Relaxed structures: amorphous SiO2/HfO2 with an oxide layer of 50% Ga and 50% P

Each slab has the added oxide between SiO2 below and HfO2 above. Learned potentials melted, quenched and relaxed it. DFT then relaxed only its middle, for up to 12 steps.

A slab (Ga4Hf24O112P4Si24), relaxed in r2SCAN:
168
Lattice="10.5 0 0 0 10.5 0 0 0 29" pbc="T T F"
O 7.656 1.917 5.145
O 2.867 2.865 5.109
O 5.545 3.432 5.076
O 0.218 3.483 5.071
O 0.972 0.906 5.208
O 0.403 8.743 5.265
O 8.999 10.304 5.264
O 10.279 6.094 5.382
O 8.203 4.44 5.481
Si 1.363 2.436 5.598
Si 7.058 3.302 5.693
Si 9.795 4.607 5.832
O 2.228 7.192 5.794
Si 0.024 10.211 5.786
Si 7.805 0.562 6.01
Si 4.264 2.882 5.955
Si 0.621 7.326 6.005
O 6.435 10.212 6.005
O 4.045 9.175 6.255
O 4.459 1.349 6.484
Si 3.308 7.849 6.803
Si 5.028 10.358 6.788
O 4.31 6.599 7.093
O 1.403 2.57 7.22
O 4.238 3.925 7.213
O 6.815 3.069 7.264
O 10.083 4.404 7.443
O 0.079 10.281 7.423
O 8.265 0.832 7.555
O 2.075 5.135 7.625
O 0.199 7.421 7.589
Si 3.682 5.298 7.846
Si 1.043 3.939 8.019
O 2.537 8.238 8.192
O 5.268 10.115 8.367
Si 9.358 0.05 8.476
O 8.605 9.023 8.673
Si 6.492 3.087 8.845
Si 1.123 7.872 8.846
O 5.007 2.539 9.105
O 8.779 6.358 9.233
O 6.686 4.624 9.315
O 4.038 5.561 9.393
O 1.025 3.777 9.605
O 2.443 1.576 9.713
Si 8.311 7.87 9.746
O 9.389 0.702 9.939
O 7.406 2.258 9.874
O 0.692 9.111 9.878
Si 5.369 9.966 9.991
Si 7.638 5.607 10.113
O 0.961 6.804 10.101
Si 3.982 1.966 10.19
O 6.817 7.09 10.257
O 4.643 8.624 10.413
O 6.954 10.149 10.408
Ga 4.694 6.847 10.451
Si 1.875 2.844 10.601
Si 7.932 0.96 10.678
O 4.659 0.67 10.829
O 3.41 3.192 11.131
Si 0.301 7.998 11.068
O 9.156 8.093 11.123
O 8.121 5.027 11.529
O 0.937 2.698 11.874
O 4.218 6.344 12.134
O 8.093 1.196 12.244
O 0.816 7.928 12.57
Si 8.404 4.779 13.107
Si 0.667 3.554 13.204
O 9.564 3.681 13.308
O 1.295 5.016 13.377
Si 4.857 6.959 13.435
O 6.455 7.019 13.351
O 5.942 10.384 13.539
O 4.293 8.519 13.734
O 9.082 6.171 13.793
Ga 0.529 6.608 13.785
O 7.096 4.239 13.858
Hf 7.87 0.539 14.116
O 1.237 2.467 14.328
O 8.804 9.268 14.447
P 5.223 9.487 14.509
Hf 7.744 7.471 14.807
O 9.486 1.506 14.889
O 4.44 6.268 14.877
P 0.388 1.782 15.426
O 0.763 7.502 15.401
O 6.176 8.694 15.387
O 4.301 10.329 15.478
Ga 6.612 4.229 15.597
O 0.954 0.42 15.819
O 6.969 0.957 15.792
O 4.778 4.077 15.944
O 2.511 5.413 16.134
P 4.032 5.407 16.108
O 7.08 5.974 16.111
Hf 10.16 9.251 16.105
O 0.355 2.832 16.548
O 8.757 7.76 16.568
O 7.728 3.311 16.682
O 3.076 8.731 16.898
P 3.964 9.978 17.006
Hf 1.857 7.204 17.153
Ga 9.386 3.597 17.347
O 9.014 10.262 17.384
O 4.44 6.07 17.456
O 3.317 0.684 17.592
Hf 7.368 1.341 17.684
O 5.229 9.56 17.739
O 0.427 8.487 17.846
O 9.706 5.321 17.93
Hf 7.95 6.412 17.898
O 5.652 2.082 18.244
O 9.094 2.212 18.502
O 6.764 5.22 18.912
O 1.924 6.194 18.859
O 7.366 8 18.972
O 1.999 2.295 19.142
Hf 9.094 9.257 19.128
Hf 3.992 1.929 19.256
O 7.371 10.469 19.37
Hf 4.984 5.575 19.465
Hf 0.22 2.031 19.741
Hf 0.276 5.718 19.74
Hf 5.805 9.213 19.692
O 9.648 7.303 20.018
O 4.253 3.841 20.084
O 4.71 7.446 20.094
O 4.452 0.222 20.166
O 9.977 0.209 20.156
O 10.092 3.89 20.199
O 0.534 2.087 21.806
O 5.783 2.086 21.804
O 0.536 5.588 21.807
O 5.786 5.588 21.806
O 0.535 9.086 21.806
O 5.785 9.086 21.807
O 3.256 2.085 22
O 8.507 2.084 22
O 3.256 5.583 22.001
O 8.507 5.583 22.002
O 3.257 9.082 22.002
O 8.506 9.084 22.002
Hf 4.37 0.334 22.289
Hf 9.62 0.334 22.288
Hf 4.37 3.833 22.289
Hf 9.622 3.833 22.29
Hf 4.371 7.333 22.291
Hf 9.621 7.335 22.29
Hf 1.784 2.082 23.39
Hf 7.034 2.082 23.39
Hf 1.785 5.582 23.392
Hf 7.035 5.582 23.391
Hf 1.785 9.081 23.391
Hf 7.035 9.082 23.39
O 0.489 0.336 23.763
O 2.93 0.332 23.812
O 5.738 0.337 23.762
O 8.18 0.332 23.812
O 0.488 3.836 23.764
O 2.931 3.832 23.815
O 5.739 3.836 23.762
O 8.181 3.832 23.814
O 0.488 7.338 23.766
O 2.929 7.33 23.814
O 5.738 7.336 23.765
O 8.179 7.332 23.813

A slab (Ga4Hf24O112P4Si24), relaxed in r2SCAN:
168
Lattice="10.5 0 0 0 10.5 0 0 0 29" pbc="T T F"
O 1.528 5.65 5.011
O 10.086 7.745 5.11
O 2.357 2.89 5.212
O 7.409 8.107 5.198
O 4.692 8.739 5.151
O 2.846 0.21 5.259
O 0.362 1.265 5.286
O 3.949 4.829 5.635
O 2.122 8.178 5.63
Si 0.961 7.053 5.692
O 8.904 10.155 5.679
Si 1.901 1.433 5.774
Si 2.369 4.428 5.765
Si 8.849 8.543 5.831
O 8.444 2.309 5.911
O 6.804 4.389 5.924
Si 3.306 9.261 5.858
Si 5.981 8.136 5.962
Si 9.491 1.085 6.131
Si 5.364 5.053 6.405
O 5.612 6.641 6.445
Si 8.04 3.655 6.734
O 9.398 4.539 6.986
O 1.598 4.3 7.221
O 0.579 6.617 7.209
O 6.166 9.104 7.269
O 1.927 1.31 7.407
O 8.875 8.168 7.405
O 3.611 9.394 7.457
O 9.86 1.13 7.718
Si 0.256 5.11 7.724
O 5.057 4.369 7.836
O 7.438 3.297 8.212
Si 4.966 9.235 8.348
Si 0.757 1.27 8.523
Si 6.116 3.85 8.933
Si 8.882 8.234 9.022
O 0.09 5.203 9.314
O 4.849 7.897 9.292
O 0.787 2.599 9.447
O 5.081 10.486 9.361
O 10.409 8.115 9.527
O 0.967 0.084 9.587
O 8.241 9.608 9.582
O 5.409 2.716 9.803
O 7.99 7.1 9.771
O 6.519 5.059 9.888
O 2.458 7.972 10.296
O 2.988 3.293 10.724
Si 4.013 7.864 10.694
Si 7.523 5.931 10.781
Si 0.924 8.003 10.778
Si 1.46 2.847 10.909
Si 10.405 5.268 10.925
Si 5.209 0.055 10.988
Si 4.477 2.832 11.111
Si 8.207 10.168 11.106
Si 0.51 0.258 11.153
O 9.451 0.724 11.238
O 6.757 0.321 11.347
O 8.84 5.151 11.278
O 4.16 6.487 11.533
O 0.541 6.626 11.534
O 4.564 9.157 11.546
O 0.651 4.029 11.624
O 4.427 1.31 11.669
O 1.374 1.474 11.78
O 0.782 9.292 11.771
O 5.079 3.973 12.079
O 6.64 6.197 12.135
O 8.481 9.093 12.273
Si 5.163 5.56 12.402
Ga 8.633 9.806 13.925
O 4.703 5.537 13.963
O 7.575 0.735 14.321
O 10.448 10.242 14.442
O 7.693 8.448 14.851
O 2.275 9.285 14.909
O 1.903 1.201 15.343
P 1.183 10.3 15.324
P 4.251 5.937 15.391
O 4.359 7.463 15.356
O 5.236 2.458 15.601
O 2.831 5.465 15.69
Hf 6.739 1.259 15.936
Ga 3.652 8.925 16.1
O 0.359 4.806 16.219
O 4.701 0.044 16.326
Hf 3.556 1.823 16.352
O 5.211 5.292 16.374
P 7.63 8.571 16.367
O 8.175 10.037 16.665
O 8.245 4.836 16.783
Ga 9.639 6.029 16.799
O 0.835 9.96 16.781
O 8.309 2.328 16.867
O 8.642 7.589 16.968
O 6.24 8.594 16.996
Hf 1.807 4.919 17.496
O 3.299 3.404 17.602
P 8.246 3.634 17.685
O 3.334 8.882 17.944
O 6.505 1.036 18.136
O 0.381 6.45 18.131
O 3.192 0.958 18.248
O 3.33 6.072 18.312
O 6.838 3.632 18.388
Hf 5.144 5.083 18.431
O 6.603 6.309 18.385
Hf 5.185 9.967 18.508
Hf 8.652 0.133 18.588
O 10.404 1.22 18.551
Hf 1.396 10.248 18.726
O 9.254 3.697 18.837
O 9.962 9.234 19.052
O 7.209 9.358 19.282
O 1.446 3.582 19.362
Hf 3.099 2.449 19.705
Ga 10.445 2.549 19.843
O 4.838 3.507 19.834
Hf 10.443 7.416 19.846
Hf 3.24 7.468 19.786
Hf 6.451 2.214 19.874
Hf 6.735 7.5 19.88
O 4.906 8.661 19.953
O 1.67 8.753 19.984
O 4.971 0.919 20.227
O 8.33 1.334 20.236
O 1.642 1.077 20.342
O 4.983 6.201 20.322
O 8.585 6.661 20.308
O 1.567 6.295 20.401
O 3.255 2.278 21.956
O 6.757 2.281 21.956
O 10.254 2.279 21.954
O 3.256 7.528 21.951
O 6.755 7.53 21.954
O 10.257 7.528 21.954
O 6.758 5.003 22.149
O 3.258 5.001 22.151
O 10.26 5.002 22.15
O 3.258 10.252 22.152
O 6.758 10.254 22.151
O 10.262 10.253 22.152
Hf 1.511 0.867 22.442
Hf 5.008 0.867 22.441
Hf 8.51 0.866 22.439
Hf 1.509 6.116 22.438
Hf 5.008 6.117 22.437
Hf 8.509 6.117 22.436
Hf 3.258 3.531 23.541
Hf 6.759 3.531 23.539
Hf 10.258 3.53 23.539
Hf 3.258 8.779 23.538
Hf 6.757 8.781 23.538
Hf 10.259 8.78 23.538
O 1.506 2.239 23.911
O 5.008 2.238 23.911
O 8.509 2.235 23.911
O 1.51 7.488 23.908
O 5.006 7.487 23.908
O 8.507 7.485 23.908
O 1.509 4.679 23.968
O 5.009 4.679 23.965
O 8.508 4.676 23.962
O 1.509 9.928 23.97
O 5.008 9.928 23.966
O 8.509 9.925 23.962

A slab (Ga4Hf24O112P4Si24), relaxed in r2SCAN:
168
Lattice="10.5 0 0 0 10.5 0 0 0 30" pbc="T T F"
O 2.196 9.582 5.486
O 3.457 1.497 5.626
O 4.907 9.695 5.645
O 2.229 6.995 5.771
O 3.56 4.339 5.869
O 10.252 8.343 6.002
Si 3.481 10.419 6.057
Si 1.383 8.343 6.205
O 7.583 8.795 6.256
Si 2.72 5.62 6.535
Si 3.714 2.834 6.556
Si 6.082 9.27 6.721
O 9.355 0.16 6.842
O 10.402 2.577 6.766
O 1.267 4.969 6.856
Si 9.071 9.065 6.913
O 5.261 2.635 7.076
O 6.335 0.138 7.537
Si 0.986 3.529 7.53
Si 9.438 1.567 7.622
O 5.471 8.047 7.585
O 2.467 2.821 7.652
O 3.37 10.364 7.697
O 7.912 2.169 7.775
O 3.667 6.087 7.782
O 1.453 8.596 7.811
Si 6.341 1.71 7.892
O 9.073 8.654 8.501
Si 4.519 7.212 8.594
Si 2.511 9.425 8.715
O 0.241 3.894 8.903
O 10.253 1.353 9.016
O 9.43 6.233 9.242
O 3.45 8.221 9.305
O 5.831 1.705 9.478
O 5.384 6.474 9.686
O 1.748 10.361 9.729
Si 9.092 7.703 9.808
Si 10.367 5.056 9.956
Si 0.622 0.895 10.246
O 7.636 7.631 10.535
O 4.138 0.098 10.942
Si 5.358 1.195 10.943
O 1.145 5.514 10.874
Si 6.412 6.629 10.892
O 10.203 8.071 10.94
O 1.293 2.139 10.984
O 9.414 4.315 10.996
O 6.882 5.095 11.066
O 10.281 0.072 11.351
O 6.594 0.52 11.8
Si 8.057 4.283 11.803
O 4.894 2.419 11.907
O 7.9 2.702 12.009
O 1.959 9.111 12.04
Si 0.318 9.168 11.97
O 5.557 7.357 12.098
Si 3.227 10.127 12.237
Si 1.511 5.268 12.466
Si 1.55 2.217 12.6
O 2.055 3.757 12.756
O 2.599 0.966 12.891
Si 7.424 1.422 12.86
O 2.651 6.202 13.054
O 4.39 9.344 13.146
O 8.182 5.155 13.165
O 5.152 4.584 13.312
O 0.105 5.641 13.278
Si 5.042 3.007 13.425
P 5.336 8.136 13.435
O 0.235 2.065 13.473
O 10.19 9.067 13.46
O 8.447 0.548 13.7
O 6.487 2.22 14.006
O 6.698 8.577 13.961
P 9.367 5.375 14.171
Ga 3.924 5.61 14.213
O 3.973 2.55 14.509
O 4.699 7.269 14.483
Si 9.465 10.062 14.509
O 9.485 4.096 14.948
O 8.953 6.628 14.914
Ga 10.461 2.431 15.26
Ga 7.58 7.761 15.446
O 10.41 0.403 15.522
O 8.622 9.292 15.707
Ga 7.267 2.838 15.803
O 6.791 4.536 15.824
O 4.019 4.973 15.943
O 1.082 5.497 16.015
O 1.484 2.772 16.126
Hf 3.322 2.978 16.322
O 8.846 2.15 16.365
O 5.865 2.095 16.784
O 6.495 7.188 16.803
O 3.715 1.059 17.076
Hf 5.638 5.197 17.23
O 5.842 10.096 17.294
Hf 9.307 0.244 17.353
P 0.632 5.705 17.395
P 5.179 0.925 17.526
O 10.085 6.863 17.526
O 4.174 3.768 18.151
O 10.365 4.479 18.177
O 0.055 1.623 18.355
O 7.884 1.334 18.538
O 7.399 4.231 18.484
O 1.728 5.875 18.476
O 8.015 9.373 18.46
O 0.135 9.681 18.498
Hf 6.104 8.233 18.611
O 4.213 8.735 18.838
Hf 9.09 2.936 18.896
O 5.59 6.214 19.037
O 5.107 1.231 19.104
Hf 9.553 7.995 19.106
O 7.775 7.162 19.666
Hf 3.94 3.061 19.947
O 2.629 1.369 19.957
Hf 0.671 0.445 20.086
Hf 0.672 5.17 20.137
Hf 7.135 5.311 20.11
Hf 3.902 10.142 20.118
Hf 7.808 0.156 20.203
O 0.096 6.96 20.317
O 9.361 1.548 20.545
O 9.246 4.278 20.529
O 5.997 9.519 20.52
O 2.332 4.045 20.632
O 5.687 3.874 20.68
O 2.117 9.463 20.655
O 9.348 9.455 20.689
O 0.549 0.102 22.293
O 4.045 0.101 22.292
O 7.548 0.102 22.294
O 0.549 5.354 22.31
O 4.048 5.353 22.312
O 7.551 5.354 22.311
O 0.55 2.831 22.501
O 4.053 2.828 22.501
O 7.552 2.83 22.502
O 0.549 8.076 22.493
O 4.05 8.076 22.495
O 7.55 8.075 22.494
Hf 2.302 3.945 22.797
Hf 5.801 3.945 22.798
Hf 9.301 3.946 22.797
Hf 2.3 9.193 22.777
Hf 5.801 9.193 22.777
Hf 9.3 9.191 22.777
Hf 0.551 1.356 23.88
Hf 4.051 1.354 23.88
Hf 7.552 1.356 23.881
Hf 0.55 6.612 23.89
Hf 4.05 6.613 23.891
Hf 7.55 6.612 23.891
O 2.301 0.067 24.245
O 5.799 0.067 24.244
O 9.303 0.065 24.245
O 2.301 2.506 24.317
O 5.803 2.505 24.319
O 9.301 2.505 24.319
O 2.298 5.32 24.266
O 5.8 5.321 24.265
O 9.299 5.32 24.266
O 2.299 7.762 24.31
O 5.8 7.763 24.312
O 9.3 7.762 24.312

A slab (Ga4Hf24O112P4Si24), relaxed in r2SCAN:
168
Lattice="10.5 0 0 0 10.5 0 0 0 30" pbc="T T F"
O 2.8 1.732 5.428
O 3.78 4.45 5.521
O 2.109 9.531 5.66
O 5.702 6.305 5.776
O 2.849 6.98 5.853
Si 3.501 2.99 6.21
Si 4.111 5.93 6.172
O 8.087 7.658 6.246
Si 2.239 0.499 6.359
Si 1.842 8.138 6.502
O 8.111 5.045 6.649
Si 7.133 6.383 6.648
O 0.204 7.961 6.559
O 4.866 2.257 6.7
O 0.777 1.049 6.785
O 9.102 10.183 6.764
Si 9.228 8.556 7.016
O 8.94 2.442 7.073
Si 9.775 1.052 7.373
O 2.535 3.349 7.475
O 3.264 0.193 7.64
Si 8.142 3.76 7.674
O 4.159 5.885 7.796
O 6.579 3.515 7.952
O 2.259 8.384 8.071
Si 5.511 2.351 8.175
O 6.653 6.576 8.191
O 4.837 8.443 8.204
Si 3.508 9.333 8.534
Si 5.133 6.892 8.639
O 8.918 8.432 8.606
O 6.283 1.079 8.82
O 9.939 0.973 8.993
Si 2.794 3.078 9.044
O 4.367 2.756 9.243
O 8.663 4.085 9.185
O 1.89 1.829 9.464
O 2.394 4.34 10.008
Si 0.499 1.42 10.117
Si 8.462 8.554 10.136
O 5.035 6.627 10.204
O 3.284 9.438 10.154
O 7.916 10.062 10.174
Si 6.844 0.714 10.265
O 9.357 6.156 10.492
O 2.377 6.987 10.472
Si 8.541 4.783 10.621
O 7.272 7.711 10.784
O 6.973 5.033 10.861
O 0.748 0.152 11.03
O 7.53 1.94 11.145
O 0.048 2.549 11.152
Si 2.333 5.497 11.159
Si 6.334 6.466 11.18
O 9.727 8.53 11.204
Si 2.81 8.334 11.277
O 5.705 0.455 11.431
Si 0.223 9.533 11.999
O 9.072 4.238 12.127
O 1.019 5.501 12.096
Ga 10.058 6.53 12.124
O 3.583 5.39 12.198
O 1.536 8.673 12.286
Si 6.616 1.394 12.432
O 3.947 8.038 12.363
Si 10.08 3.061 12.594
O 5.913 6.476 12.727
Si 4.322 6.599 13.029
O 7.555 0.274 13.25
O 6.022 2.541 13.333
O 9.995 10.139 13.325
O 9.217 2.005 13.509
O 9.105 7.173 13.476
O 0.83 3.273 13.59
P 8.904 0.558 13.975
O 3.097 2.531 14.257
O 3.989 6.539 14.573
O 4.992 0.178 14.762
P 1.775 3.013 14.832
Hf 5.032 2.089 14.967
Si 8.55 7.418 14.96
O 7.301 8.382 15.193
O 8.787 0.34 15.425
O 1.883 4.409 15.482
O 8.182 5.876 15.503
Ga 3.464 5.307 15.717
O 1.182 1.986 15.764
O 9.802 8.021 15.811
O 4.575 3.82 16.11
Hf 6.307 9.929 16.068
O 6.561 1.554 16.181
O 1.099 9.623 16.463
O 8.31 3.779 16.857
P 7.971 5.24 16.895
P 0.256 8.448 16.959
O 4.867 9.08 16.984
Ga 1.038 0.833 17.299
O 1.064 7.189 17.27
O 6.5 5.48 17.407
O 3.762 6.079 17.396
Hf 8 1.776 17.715
O 9.911 1.413 17.819
O 8.684 6.115 17.942
Ga 4.37 7.716 17.983
Hf 4.858 4.293 18.059
O 7.116 10.386 18.15
O 9.95 8.949 18.166
O 6.146 2.827 18.384
O 2.487 0.67 18.455
O 0.144 4.549 18.582
O 2.991 4.141 18.783
Hf 1.461 5.956 18.919
O 2.979 8.035 19.149
O 5.854 7.674 19.152
Hf 7.313 6.249 19.461
O 8.292 2.44 19.702
Hf 2.952 9.846 19.85
O 5.662 4.959 19.947
Hf 6.694 9.43 19.934
O 0.44 7.189 20.012
Hf 10.02 3.543 20.127
O 8.124 7.853 20.23
Hf 9.973 8.863 20.223
O 0.957 2.214 20.37
Hf 2.679 3.08 20.41
Hf 6.45 3.091 20.38
O 4.599 2.445 20.549
O 4.866 10.15 20.56
O 1.431 4.818 20.745
O 8.268 4.892 20.655
O 1.165 9.99 20.678
O 8.335 10.295 20.705
O 3.026 3.788 22.322
O 6.526 3.787 22.324
O 10.026 3.789 22.325
O 3.027 9.037 22.323
O 6.526 9.038 22.323
O 10.025 9.039 22.322
O 3.026 1.064 22.518
O 6.527 1.065 22.52
O 10.026 1.066 22.519
O 3.026 6.315 22.52
O 6.528 6.314 22.52
O 10.027 6.317 22.516
Hf 1.276 5.203 22.807
Hf 4.776 5.203 22.807
Hf 8.277 5.202 22.807
Hf 1.275 10.453 22.804
Hf 4.777 10.452 22.807
Hf 8.275 10.454 22.807
Hf 3.027 2.538 23.906
Hf 6.526 2.54 23.908
Hf 10.027 2.538 23.908
Hf 3.027 7.788 23.907
Hf 6.528 7.787 23.907
Hf 10.027 7.787 23.905
O 1.276 1.392 24.33
O 4.776 1.392 24.331
O 8.277 1.394 24.332
O 1.279 3.833 24.279
O 4.772 3.833 24.28
O 8.273 3.834 24.282
O 1.275 6.642 24.332
O 4.777 6.642 24.332
O 8.279 6.642 24.332
O 1.275 9.083 24.278
O 4.776 9.082 24.28
O 8.275 9.083 24.28

A slab (Ga4Hf24O112P4Si24), relaxed in r2SCAN:
168
Lattice="10.5 0 0 0 10.5 0 0 0 30" pbc="T T F"
O 2.996 5.014 5.322
O 5.366 3.873 5.722
O 5.246 6.572 5.662
Si 4.455 5.193 6.024
O 0.257 4.085 6.286
O 7.318 8.254 6.257
Si 1.819 4.564 6.389
O 7.016 1.911 6.461
O 10.146 8.079 6.611
Si 5.887 7.631 6.747
O 3.101 0.407 6.843
O 2.465 3.141 6.91
Si 5.922 2.995 6.982
O 4.772 8.794 7
O 1.563 6.036 7.053
Si 8.675 8.676 7.095
O 8.685 10.321 7.143
O 2.119 8.527 7.429
Si 8.118 1.306 7.495
Si 0.922 7.451 7.492
Si 3.167 1.871 7.591
O 9.255 2.443 7.606
Si 3.418 9.474 7.576
O 4.739 2.2 7.739
Si 10.026 3.853 7.739
O 4.248 5.209 7.682
O 6.521 4.073 8.073
O 9.201 5.213 8.14
O 6.17 6.789 8.12
O 8.483 7.932 8.52
Si 5.619 5.339 8.593
O 7.323 1.287 8.91
O 0.644 3.569 8.893
O 2.486 1.594 9.046
Si 9.276 6.598 9.039
O 0.328 7.123 8.985
O 3.622 9.763 9.178
Si 3.391 0.614 10.009
O 5.606 5.379 10.204
Si 6.511 1.064 10.268
O 4.886 1.176 10.34
Si 0.762 3.427 10.509
O 8.795 6.133 10.506
O 10.424 2.059 10.845
O 6.987 10.12 10.803
O 2.357 3.554 10.878
O 7.09 2.261 11.168
O 2.487 0.315 11.312
O 9.248 8.639 11.299
O 0.139 4.402 11.679
Si 5.795 5.301 11.809
Si 8.154 9.649 11.812
Ga 9.477 6.996 11.951
Si 9.887 1.691 12.34
Si 3.092 3.734 12.323
O 4.469 4.533 12.3
O 8.959 0.406 12.378
O 7.026 4.465 12.435
O 6.007 6.752 12.537
Si 7.334 2.895 12.609
O 0.587 6.7 12.671
Si 2.267 0.982 12.758
O 3.296 2.21 12.842
O 7.33 8.999 13.042
O 8.895 2.777 13.051
Si 0.681 5.144 13.055
O 0.774 1.451 13.162
O 2.159 4.564 13.346
O 6.313 2.142 13.616
Si 6.996 7.534 13.558
O 8.412 6.736 13.825
O 2.631 10.258 13.803
O 0.408 9.012 14.33
O 10.359 4.967 14.451
O 2.719 7.842 14.464
P 1.898 9.134 14.549
O 5.524 10.326 14.67
Si 5.624 1.501 14.913
O 6.184 7.863 14.962
O 4.121 1.902 15.182
Hf 9.351 6.167 15.638
P 5.757 9.182 15.688
O 1.412 1.777 16.096
O 1.954 9.427 16.122
O 6.529 1.969 16.166
O 8.89 8.094 16.242
Ga 0.082 8.87 16.331
O 7.896 4.997 16.422
O 9.925 0.18 16.503
Hf 2.927 7.478 16.509
O 4.531 8.767 16.476
O 9.6 2.652 16.554
O 0.837 6.95 16.62
O 6.811 9.747 16.598
Ga 3.177 1.829 16.675
P 0.108 1.529 16.844
O 4.081 5.881 16.896
Hf 7.745 2.978 17.259
O 3.646 3.49 17.393
P 4.416 4.7 17.823
O 5.949 4.535 17.891
Hf 8.271 9.473 17.918
O 3.741 0.821 18.051
Ga 7.425 5.974 18.087
O 8.082 1.039 18.234
O 9.343 5.926 18.184
O 0.461 1.539 18.34
O 7.047 7.783 18.373
O 2.51 7.935 18.409
O 10.161 8.756 18.379
Hf 0.564 7.032 18.905
O 8.101 3.33 19.246
O 0.827 4.894 19.238
O 3.94 5.048 19.252
Hf 4.02 1.155 19.895
O 7.525 9.745 19.918
Hf 9.309 4.807 20.046
O 5.888 1.929 20.067
O 7.49 5.952 20.059
Hf 0.873 1.262 20.237
Hf 7.766 1.324 20.162
Hf 3.309 8.431 20.235
O 2.604 2.677 20.286
O 2.315 10.306 20.255
Hf 2.376 4.739 20.401
Hf 6.901 7.843 20.424
O 2.115 6.788 20.558
O 5.003 7.21 20.575
O 9.969 0.041 20.724
O 10.011 6.637 20.691
O 4.8 9.911 20.689
O 10.215 3.021 20.77
O 3.463 1.366 22.327
O 8.714 1.366 22.317
O 3.464 4.844 22.326
O 8.715 4.843 22.318
O 3.476 8.354 22.322
O 8.727 8.354 22.313
O 0.744 1.357 22.523
O 5.992 1.356 22.522
O 0.744 4.85 22.524
O 5.993 4.85 22.522
O 0.755 8.353 22.514
O 6.003 8.354 22.51
Hf 4.876 3.103 22.813
Hf 10.127 3.102 22.806
Hf 4.888 6.602 22.804
Hf 10.14 6.601 22.8
Hf 4.887 10.104 22.806
Hf 10.14 10.103 22.798
Hf 2.218 1.354 23.914
Hf 7.471 1.355 23.905
Hf 2.219 4.849 23.913
Hf 7.471 4.849 23.906
Hf 2.225 8.352 23.907
Hf 7.477 8.352 23.898
O 1.07 3.102 24.336
O 3.514 3.105 24.295
O 6.322 3.104 24.335
O 8.764 3.104 24.286
O 1.081 6.606 24.331
O 3.522 6.602 24.277
O 6.332 6.607 24.326
O 8.772 6.601 24.268
O 1.08 10.1 24.329
O 3.521 10.105 24.278
O 6.333 10.101 24.328
O 8.773 10.106 24.267
